Relaxed surfaces of ScC2Re2B3Os2 (P63/mmc)

Miller indices refer to the conventional cell with roughly a = 2.9 Å, c = 28.0 Å. A slab's termination, or an adsorbate's site, needn't be the most stable one. Unless it was free, the lattice is the bulk crystal's, which may come from another functional.

A (0001) slab (12 B, 8 C, 8 Os, 8 Re and 4 Sc atoms), relaxed in r2SCAN:
40
Lattice="2.9531 0 0 0 5.1148 0 0 0 42.761" pbc="T T F"
Sc 0 5.099 7.688
C 1.477 0.896 8.902
C 0 3.394 8.918
Re 0 1.734 10.112
Re 1.477 4.248 10.17
B 1.477 0.846 11.646
B 0 3.415 11.663
Os 0 1.703 12.996
Os 1.477 4.26 13.015
B 1.477 0.851 14.413
B 0 3.41 14.426
Os 0 1.703 15.821
Os 1.477 4.262 15.829
B 1.477 0.853 17.179
B 0 3.409 17.182
Re 0 1.703 18.678
Re 1.477 4.263 18.681
C 1.477 0.852 19.922
C 0 3.411 19.921
Sc 0 0 21.382
Sc 1.477 2.557 21.379
C 0 1.705 22.839
C 1.477 4.261 22.84
Re 1.477 0.854 24.083
Re 0 3.409 24.08
B 0 1.705 25.582
B 1.477 4.264 25.579
Os 1.477 0.854 26.94
Os 0 3.41 26.932
B 0 1.706 28.348
B 1.477 4.262 28.335
Os 0 3.412 29.746
Os 1.477 0.854 29.765
B 0 1.711 31.115
B 1.477 4.257 31.098
Re 1.477 0.823 32.649
Re 0 3.424 32.591
C 1.477 4.278 33.843
C 0 1.661 33.859
Sc 1.477 2.573 35.073

A (0001) slab (6 B, 4 C, 4 Os, 4 Re and 2 Sc atoms), relaxed in r2SCAN with the first 12 atoms held:
20
Lattice="2.9531 0 0 -1.4765 2.5574 0 0 0 41.3017" pbc="T T F"
Os 0 1.705 13.006
B 1.477 0.852 14.415
Os 0 1.705 15.825
B 1.477 0.852 17.18
Re 0 1.705 18.68
C 1.477 0.852 19.921
Sc 0 0 21.381
C 0 1.705 22.84
Re 1.477 0.852 24.081
B 0 1.705 25.581
Os 1.477 0.852 26.936
B 0 1.705 28.346
Sc 0 0 7.589
C 1.477 0.852 8.93
Re 0 1.705 10.162
B 1.477 0.852 11.643
Os 1.477 0.852 29.76
B 0 1.705 31.122
Re 1.477 0.852 32.645
C 0 1.705 33.672

A (10-10) slab (30 B, 20 C, 20 Os, 20 Re and 10 Sc atoms), relaxed in r2SCAN:
100
Lattice="2.9531 0 0 0 27.861 0 0 0 28.5396" pbc="T T F"
Re 1.477 16.67 7.544
Re 1.477 25.121 7.544
Os 1.477 19.494 7.626
Os 1.477 22.298 7.626
C 0 15.374 8.106
C 0 26.417 8.106
B 0 18.109 8.25
B 0 20.896 8.249
B 0 23.682 8.25
Sc 1.477 0.042 8.954
Sc 1.477 13.888 8.954
C 0 1.532 9.889
C 0 12.399 9.889
Re 0 16.568 9.934
Re 0 25.224 9.934
Os 0 19.464 9.998
Os 0 22.328 9.998
B 0 6.965 10.286
B 0 4.231 10.371
B 0 9.7 10.371
C 1.477 15.331 10.74
C 1.477 26.461 10.74
B 1.477 18.084 10.817
B 1.477 20.896 10.827
B 1.477 23.708 10.817
Re 1.477 2.66 10.859
Re 1.477 11.27 10.859
Os 1.477 5.565 11.005
Os 1.477 8.365 11.005
Sc 0 0.004 11.647
Sc 0 13.926 11.647
C 1.477 1.468 12.543
C 1.477 12.463 12.543
Re 1.477 16.585 12.506
Os 1.477 19.464 12.497
Os 1.477 22.328 12.497
Re 1.477 25.207 12.506
B 1.477 4.184 12.687
B 1.477 6.965 12.745
B 1.477 9.747 12.687
B 0 18.077 13.34
B 0 20.896 13.315
B 0 23.715 13.34
C 0 15.359 13.371
C 0 26.432 13.371
Re 0 2.683 13.462
Os 0 5.546 13.538
Os 0 8.385 13.538
Re 0 11.247 13.462
Sc 1.477 0 14.27
Sc 1.477 13.931 14.27
Os 0 19.476 15.002
Os 0 22.315 15.002
Re 0 16.614 15.078
Re 0 25.178 15.078
C 0 1.429 15.168
B 0 4.146 15.2
B 0 6.965 15.225
B 0 9.784 15.2
C 0 12.502 15.168
B 1.477 20.896 15.795
B 1.477 18.114 15.852
B 1.477 23.677 15.852
Re 1.477 2.654 16.033
Os 1.477 5.533 16.043
Os 1.477 8.397 16.043
Re 1.477 11.276 16.033
C 1.477 15.398 15.996
C 1.477 26.393 15.996
Sc 0 13.935 16.893
Sc 0 27.857 16.893
Os 1.477 19.496 17.535
Os 1.477 22.296 17.535
B 1.477 4.153 17.723
B 1.477 6.965 17.712
B 1.477 9.777 17.723
Re 1.477 16.591 17.68
Re 1.477 25.201 17.68
C 1.477 1.4 17.8
C 1.477 12.53 17.8
B 0 18.161 18.169
B 0 23.63 18.169
B 0 20.896 18.254
Os 0 5.533 18.542
Os 0 8.397 18.542
Re 0 2.637 18.605
Re 0 11.293 18.605
C 0 15.462 18.65
C 0 26.329 18.65
Sc 1.477 13.973 19.586
Sc 1.477 27.819 19.586
B 0 4.179 20.29
B 0 6.965 20.29
B 0 9.752 20.29
C 0 1.444 20.434
C 0 12.487 20.434
Os 1.477 5.563 20.914
Os 1.477 8.368 20.914
Re 1.477 2.74 20.996
Re 1.477 11.191 20.996

A (10-11) slab (30 B, 20 C, 20 Os, 20 Re and 10 Sc atoms), relaxed in r2SCAN with the first 42 atoms held:
100
Lattice="2.9531 0 0 1.4765 27.9782 0 0 0 28.7935" pbc="T T F"
B 2.953 17.432 11.787
C 2.953 0.674 11.961
B 2.953 20.185 12.04
B 2.953 3.404 12.212
Sc 1.477 13.171 12.252
B 2.953 22.938 12.293
B 2.953 6.157 12.465
C 2.953 25.668 12.543
B 2.953 8.91 12.717
Re 1.477 1.832 12.924
C 2.953 11.64 12.968
Os 1.477 4.675 13.185
Re 2.953 15.782 13.348
Os 1.477 7.483 13.442
Sc 1.477 27.043 13.526
Os 2.953 18.625 13.609
Re 1.477 10.326 13.703
Os 2.953 21.433 13.867
C 1.477 14.468 14.084
Re 2.953 24.276 14.128
B 1.477 17.198 14.334
C 1.477 0.44 14.508
B 1.477 19.951 14.587
B 1.477 3.17 14.759
Sc 2.953 12.937 14.799
B 1.477 22.704 14.84
B 1.477 5.923 15.011
C 1.477 25.434 15.09
B 1.477 8.676 15.264
Re 2.953 1.598 15.47
C 1.477 11.406 15.515
Os 2.953 4.441 15.731
Re 1.477 15.549 15.895
Os 2.953 7.249 15.989
Sc 2.953 26.809 16.072
Os 1.477 18.391 16.156
Re 2.953 10.092 16.25
Os 1.477 21.199 16.414
C 2.953 14.234 16.63
Re 1.477 24.042 16.674
B 2.953 16.964 16.881
C 2.953 0.206 17.055
C 2.953 25.843 7.476
Sc 1.477 27.459 8.256
Re 2.953 16.286 8.396
C 1.477 14.959 8.848
Os 2.953 19.084 8.756
Os 2.953 21.92 8.923
Re 2.953 24.868 8.998
B 1.477 17.65 9.242
C 1.477 0.91 9.266
B 1.477 20.475 9.444
Sc 2.953 13.414 9.561
B 1.477 23.226 9.688
B 1.477 3.572 9.95
C 1.477 25.951 9.972
B 1.477 6.372 10.054
Re 2.953 1.972 10.331
C 1.477 11.848 10.316
B 1.477 9.129 10.442
Os 2.953 4.899 10.645
Re 1.477 15.979 10.781
Os 2.953 7.712 10.9
Sc 2.953 27.249 10.945
Re 2.953 10.622 11.142
Os 1.477 18.854 11.083
Os 1.477 21.683 11.337
C 2.953 14.677 11.48
Re 1.477 24.524 11.622
B 2.953 19.729 17.085
B 2.953 2.926 17.28
B 2.953 22.481 17.346
Sc 1.477 12.67 17.381
B 2.953 5.702 17.53
C 2.953 25.212 17.717
B 2.953 8.473 17.795
Re 1.477 1.344 18.006
C 2.953 11.19 18.133
Os 1.477 4.213 18.222
Os 1.477 7.038 18.49
Re 2.953 15.217 18.454
Os 2.953 18.107 18.672
Re 1.477 9.893 18.823
Sc 1.477 26.574 18.809
Os 2.953 20.889 18.942
B 1.477 16.716 19.139
Re 2.953 23.668 19.073
C 1.477 13.994 19.288
B 1.477 19.506 19.504
C 1.477 -0.003 19.73
B 1.477 22.295 19.727
B 1.477 2.712 19.825
B 1.477 5.461 20.097
Sc 2.953 12.449 20.064
Re 2.953 1.227 20.401
B 1.477 8.216 20.355
Os 2.953 4.018 20.592
C 1.477 10.905 20.764
Os 2.953 6.788 20.855
Re 2.953 9.571 21.203

A (10-12) slab (30 B, 20 C, 20 Os, 20 Re and 10 Sc atoms), relaxed in r2SCAN:
100
Lattice="2.9531 0 0 0 28.3266 0 0 0 27.3401" pbc="T T F"
Re 1.477 16.242 7.545
C 1.477 25.796 7.517
C 0 14.872 7.864
B 0 3.478 7.973
Os 1.477 18.998 8.176
Sc 1.477 13.265 8.434
Sc 0 27.353 8.369
Re 1.477 2.036 8.454
B 0 6.206 8.497
B 0 17.524 8.513
Os 1.477 21.799 8.615
Os 1.477 4.773 8.918
B 0 20.313 9.004
Re 1.477 24.717 8.963
B 0 8.915 9.074
C 0 11.648 9.089
Os 1.477 7.508 9.46
B 0 23.029 9.492
C 1.477 0.333 9.581
Re 1.477 10.367 9.84
Re 0 15.711 9.883
C 0 25.727 10.017
B 1.477 3.019 10.322
C 1.477 14.35 10.451
Os 0 18.547 10.47
Re 0 1.38 10.789
B 1.477 5.752 10.883
B 1.477 17.036 11.031
Os 0 21.36 10.994
Sc 0 12.813 11.091
Sc 1.477 26.98 11.08
Os 0 4.22 11.403
B 1.477 8.507 11.361
B 1.477 19.803 11.549
Re 0 24.174 11.543
C 1.477 11.209 11.71
Os 0 7.011 11.929
B 1.477 22.543 12.063
C 0 28.208 12.239
Re 0 9.841 12.386
Re 1.477 15.251 12.419
C 1.477 25.232 12.563
B 0 2.558 12.779
Os 1.477 18.076 12.937
C 0 13.887 13.045
Re 1.477 0.942 13.324
B 0 5.311 13.329
B 0 16.56 13.514
Os 1.477 20.878 13.471
Sc 1.477 12.316 13.67
Sc 0 26.48 13.67
B 0 8.072 13.826
Os 1.477 3.754 13.869
B 0 19.321 14.011
Re 1.477 23.691 14.016
C 0 10.746 14.295
Os 1.477 6.556 14.403
B 0 22.075 14.561
C 1.477 27.727 14.777
Re 1.477 9.382 14.921
Re 0 14.792 14.954
C 0 24.751 15.101
B 1.477 2.089 15.277
Os 0 17.621 15.411
C 1.477 13.423 15.63
Re 0 0.458 15.797
B 1.477 4.83 15.791
Os 0 20.412 15.937
B 1.477 16.126 15.979
Sc 0 11.819 16.249
Os 0 3.272 16.346
B 1.477 7.596 16.31
Sc 1.477 25.979 16.26
B 1.477 18.881 16.457
Re 0 23.253 16.551
Os 0 6.086 16.87
C 1.477 10.282 16.889
B 1.477 21.613 17.018
C 0 27.232 17.323
Re 0 8.921 17.457
Re 1.477 14.266 17.5
B 0 1.603 17.848
C 1.477 24.299 17.759
Os 1.477 17.125 17.88
B 0 4.319 18.336
C 0 12.985 18.251
B 0 15.717 18.266
Os 1.477 19.859 18.422
Re 1.477 28.242 18.377
Os 1.477 2.833 18.725
B 0 7.109 18.827
B 0 18.427 18.843
Sc 1.477 11.367 18.907
Re 1.477 22.597 18.886
Sc 0 25.606 18.972
Os 1.477 5.635 19.164
B 0 21.155 19.367
C 0 9.76 19.476
Re 1.477 8.39 19.796
C 1.477 27.163 19.824

A (20-21) slab (54 B, 36 C, 36 Os, 36 Re and 18 Sc atoms), relaxed in r2SCAN with the first 75 atoms held:
180
Lattice="2.9531 0 0 1.4765 55.7807 0 0 0 28.2776" pbc="T T F"
Os 1.477 36.003 11.755
C 1.477 1.184 11.864
Re 1.477 38.854 11.886
B 1.477 3.923 11.99
B 1.477 6.684 12.116
C 1.477 43.01 12.077
B 1.477 9.446 12.243
Sc 2.953 27.597 12.223
B 1.477 45.748 12.202
B 1.477 48.51 12.329
C 1.477 12.184 12.369
B 1.477 51.272 12.456
Re 1.477 16.34 12.559
C 1.477 54.01 12.582
Os 1.477 19.192 12.69
Re 2.953 2.385 12.772
Os 1.477 22.008 12.82
Os 2.953 5.237 12.903
Sc 2.953 41.513 12.861
Os 2.953 8.054 13.033
Re 1.477 24.86 12.951
C 1.477 29.016 13.141
Re 2.953 10.905 13.163
B 1.477 31.754 13.267
C 2.953 15.061 13.354
B 1.477 34.516 13.394
B 2.953 17.799 13.48
B 1.477 37.278 13.52
Sc 2.953 55.429 13.5
B 2.953 20.561 13.607
C 1.477 40.016 13.646
B 2.953 23.323 13.733
Re 1.477 44.172 13.837
C 2.953 26.061 13.859
Re 2.953 30.217 14.05
Os 1.477 47.024 13.968
Sc 1.477 13.564 14.139
Os 1.477 49.84 14.097
Os 2.953 33.069 14.181
Re 1.477 52.692 14.228
Os 2.953 35.885 14.31
C 2.953 1.067 14.419
Re 2.953 38.737 14.441
B 2.953 3.805 14.544
C 2.953 42.893 14.631
B 2.953 6.567 14.671
B 2.953 9.329 14.798
Sc 1.477 27.48 14.777
B 2.953 45.631 14.757
C 2.953 12.067 14.923
B 2.953 48.393 14.884
B 2.953 51.155 15.011
Re 2.953 16.223 15.114
C 2.953 53.893 15.136
Os 2.953 19.075 15.245
Re 1.477 2.268 15.327
Os 2.953 21.891 15.374
Sc 1.477 41.396 15.416
Os 1.477 5.12 15.458
Re 2.953 24.743 15.505
Os 1.477 7.936 15.587
Re 1.477 10.788 15.718
C 2.953 28.899 15.696
B 2.953 31.637 15.822
C 1.477 14.944 15.909
B 2.953 34.399 15.948
B 1.477 17.682 16.035
B 2.953 37.16 16.075
Sc 1.477 55.312 16.055
B 1.477 20.444 16.161
C 2.953 39.899 16.201
B 1.477 23.206 16.288
C 1.477 25.944 16.414
Re 2.953 44.055 16.392
Os 2.953 46.906 16.522
C 1.477 53.954 7.512
Re 1.477 16.634 7.595
Os 1.477 19.437 7.813
Os 1.477 22.223 7.941
Re 1.477 25.031 7.988
C 2.953 15.317 8.093
Sc 2.953 55.6 8.217
B 2.953 18.03 8.376
B 2.953 20.801 8.504
B 2.953 23.568 8.639
C 2.953 26.292 8.609
Sc 1.477 13.801 8.859
Re 1.477 44.432 8.885
Os 1.477 47.256 9.104
Os 1.477 50.097 9.142
Re 1.477 53.048 9.076
C 2.953 1.297 9.161
C 2.953 43.125 9.41
Sc 1.477 27.73 9.52
B 2.953 45.842 9.648
B 2.953 3.987 9.722
B 2.953 6.789 9.698
C 2.953 12.273 9.698
B 2.953 48.677 9.731
B 2.953 51.439 9.844
B 2.953 9.563 9.964
Re 2.953 16.419 9.984
C 2.953 54.172 10
Re 1.477 2.404 10.175
Os 2.953 19.296 10.185
Sc 1.477 41.621 10.19
Os 2.953 22.139 10.319
Os 1.477 5.344 10.355
Re 2.953 25.025 10.388
Os 1.477 8.166 10.483
C 2.953 29.171 10.483
Re 1.477 11.088 10.589
C 1.477 15.153 10.73
B 1.477 17.889 10.943
Sc 1.477 55.515 10.909
B 2.953 31.841 10.976
B 2.953 34.624 10.988
C 2.953 40.073 11.018
B 1.477 20.678 11.08
B 1.477 23.469 11.201
B 2.953 37.375 11.201
C 1.477 26.218 11.253
Re 2.953 44.259 11.282
Os 2.953 47.136 11.436
Sc 2.953 13.699 11.546
Re 1.477 30.272 11.469
Os 1.477 33.179 11.63
Os 2.953 49.973 11.561
Re 2.953 52.822 11.718
Re 1.477 30.077 16.595
Os 2.953 49.73 16.649
Sc 2.953 13.412 16.731
Os 1.477 32.952 16.697
Os 1.477 35.781 16.829
Re 2.953 52.641 16.808
C 1.477 0.91 17.025
Re 1.477 38.653 16.992
B 1.477 3.66 17.077
B 1.477 45.534 17.076
B 1.477 6.448 17.198
B 1.477 9.234 17.335
C 1.477 42.837 17.26
B 1.477 48.287 17.29
B 1.477 51.071 17.298
C 1.477 11.965 17.55
Sc 2.953 27.346 17.506
Re 1.477 16.003 17.688
Os 1.477 18.9 17.784
C 1.477 53.737 17.795
Re 2.953 2.103 17.891
Os 1.477 21.701 17.94
Re 1.477 24.499 17.913
Os 2.953 4.986 17.962
Os 2.953 7.827 18.095
Sc 2.953 41.29 18.088
Re 2.953 10.699 18.296
B 2.953 17.527 18.308
C 1.477 28.802 18.362
B 1.477 31.519 18.367
B 1.477 34.29 18.518
C 2.953 14.819 18.577
B 2.953 20.341 18.553
B 2.953 23.17 18.644
B 1.477 37.067 18.63
Sc 2.953 55.18 18.759
C 1.477 39.784 18.864
Re 2.953 30.056 18.995
Os 2.953 32.866 19.069
Os 2.953 35.659 19.198
Sc 1.477 13.308 19.421
Re 2.953 38.473 19.387
B 2.953 3.556 19.641
C 2.953 0.832 19.671
B 2.953 6.322 19.775
B 2.953 9.089 19.903
C 2.953 11.795 20.19
Re 1.477 2.093 20.29
Os 1.477 4.9 20.338
Os 1.477 7.685 20.469
Re 1.477 10.481 20.689

A (20-23) slab (54 B, 36 C, 36 Os, 36 Re and 18 Sc atoms), relaxed in r2SCAN with the first 76 atoms held:
180
Lattice="2.9531 0 0 1.4765 56.2478 0 0 0 28.0316" pbc="T T F"
Sc 1.477 12.754 11.66
Re 1.477 38.144 11.714
Re 1.477 1.396 11.818
B 2.953 19.77 11.766
B 2.953 8.476 11.932
Os 2.953 46.439 11.996
B 2.953 22.509 12.143
C 1.477 28.232 12.071
Os 1.477 4.225 12.207
C 2.953 11.192 12.306
C 1.477 42.265 12.282
Sc 1.477 54.852 12.294
B 1.477 30.948 12.445
Os 2.953 49.233 12.381
C 2.953 25.225 12.517
Os 1.477 7.018 12.592
B 1.477 44.981 12.656
B 1.477 33.687 12.822
Re 2.953 52.061 12.77
Re 2.953 15.313 12.873
Sc 2.953 40.703 12.927
Re 1.477 9.846 12.981
B 1.477 47.72 13.033
Re 2.953 29.346 13.084
B 1.477 36.426 13.199
Os 2.953 18.141 13.263
C 2.953 56.182 13.337
B 1.477 50.458 13.41
C 1.477 13.967 13.549
Os 2.953 32.174 13.474
Os 2.953 20.934 13.647
Sc 1.477 26.554 13.561
C 1.477 39.141 13.573
B 1.477 2.65 13.711
C 1.477 53.174 13.784
B 1.477 16.683 13.922
Os 2.953 34.967 13.858
Re 2.953 23.762 14.037
B 1.477 5.389 14.088
Re 1.477 43.262 14.14
Sc 2.953 12.405 14.194
Re 2.953 37.795 14.248
B 1.477 19.421 14.3
Re 2.953 1.048 14.351
B 1.477 8.127 14.466
Os 1.477 46.091 14.53
C 2.953 27.884 14.604
Os 2.953 3.876 14.741
B 1.477 22.16 14.677
C 1.477 10.843 14.839
C 2.953 41.916 14.815
Sc 2.953 54.504 14.827
Os 1.477 48.884 14.914
B 2.953 30.599 14.978
Os 2.953 6.669 15.125
C 1.477 24.876 15.051
B 2.953 44.632 15.189
Re 1.477 51.712 15.303
Re 1.477 14.964 15.407
B 2.953 33.338 15.355
Re 2.953 9.497 15.515
Sc 1.477 40.354 15.461
Re 1.477 28.997 15.618
B 2.953 47.371 15.566
B 2.953 36.077 15.732
Os 1.477 17.792 15.796
B 2.953 50.11 15.943
C 1.477 55.833 15.871
Os 1.477 31.825 16.007
C 2.953 13.618 16.082
Sc 2.953 26.205 16.094
C 2.953 38.792 16.106
B 2.953 2.301 16.245
Os 1.477 20.585 16.181
C 2.953 52.825 16.317
Os 1.477 34.618 16.392
C 2.953 25.625 7.463
Re 2.953 16.047 7.948
C 1.477 14.701 8.338
Sc 1.477 27.202 8.311
Os 2.953 18.818 8.443
Os 2.953 21.642 8.734
C 1.477 53.561 8.729
B 1.477 3.274 8.844
B 1.477 17.363 8.865
Re 2.953 24.583 8.939
Sc 2.953 13.13 8.981
B 1.477 6.048 9.199
B 1.477 20.175 9.192
Re 1.477 43.959 9.227
Re 2.953 1.871 9.433
C 2.953 28.583 9.388
Sc 2.953 55.146 9.545
B 1.477 22.911 9.555
C 2.953 42.614 9.636
Os 2.953 4.643 9.697
B 1.477 8.82 9.68
C 1.477 11.546 9.671
Os 1.477 46.751 9.693
C 1.477 25.622 9.96
Os 1.477 49.576 9.988
Os 2.953 7.412 10.091
B 2.953 45.293 10.111
B 2.953 31.208 10.188
Re 1.477 52.525 10.21
Re 1.477 15.623 10.32
Sc 1.477 41.047 10.278
Re 2.953 10.285 10.439
B 2.953 33.996 10.424
B 2.953 48.11 10.44
Re 1.477 29.596 10.497
C 2.953 0.256 10.692
Os 1.477 18.477 10.758
B 2.953 50.852 10.8
Os 1.477 32.501 10.944
B 2.953 36.719 10.911
C 2.953 14.291 10.958
Sc 2.953 26.876 10.99
C 2.953 39.434 10.961
Os 1.477 21.298 11.133
B 2.953 2.979 11.216
C 2.953 53.576 11.232
Os 1.477 35.293 11.322
B 2.953 17.006 11.402
Re 1.477 24.126 11.545
B 2.953 5.722 11.602
Re 2.953 43.578 11.603
B 2.953 16.328 16.409
B 2.953 5.055 16.595
Re 1.477 23.467 16.59
Re 2.953 42.82 16.686
Sc 1.477 12.021 16.762
B 2.953 19.093 16.783
Re 1.477 37.471 16.786
Re 1.477 0.677 16.875
B 2.953 7.811 16.985
Os 2.953 45.687 17.046
Os 1.477 3.537 17.226
B 2.953 21.852 17.168
C 1.477 27.488 17.157
C 2.953 10.509 17.445
C 1.477 41.553 17.441
B 1.477 44.274 17.455
Os 2.953 48.462 17.453
Sc 1.477 54.128 17.53
Os 1.477 6.345 17.616
B 1.477 30.209 17.588
C 2.953 24.584 17.714
Re 2.953 51.255 17.681
Re 2.953 14.519 17.943
B 1.477 32.944 17.945
B 1.477 47.047 17.939
Re 1.477 9.183 18.075
Sc 2.953 39.968 18.115
Re 2.953 28.541 18.179
Os 2.953 17.397 18.274
B 1.477 35.751 18.273
B 1.477 49.858 18.274
Os 2.953 31.481 18.403
C 2.953 55.487 18.525
C 1.477 13.26 18.723
B 1.477 15.99 18.685
Os 2.953 20.172 18.684
Os 2.953 34.296 18.7
B 1.477 1.957 18.759
C 1.477 38.41 18.762
Sc 1.477 25.933 18.856
Re 2.953 22.949 18.959
B 1.477 4.694 19.154
B 1.477 18.758 19.173
Re 2.953 37.073 19.172
Re 2.953 0.439 19.251
Sc 2.953 11.681 19.431
B 1.477 7.438 19.531
B 1.477 21.542 19.535
Os 2.953 3.228 19.584
C 2.953 27.516 19.665
Os 2.953 5.988 19.966
C 1.477 10.107 20.06
Re 2.953 8.753 20.438
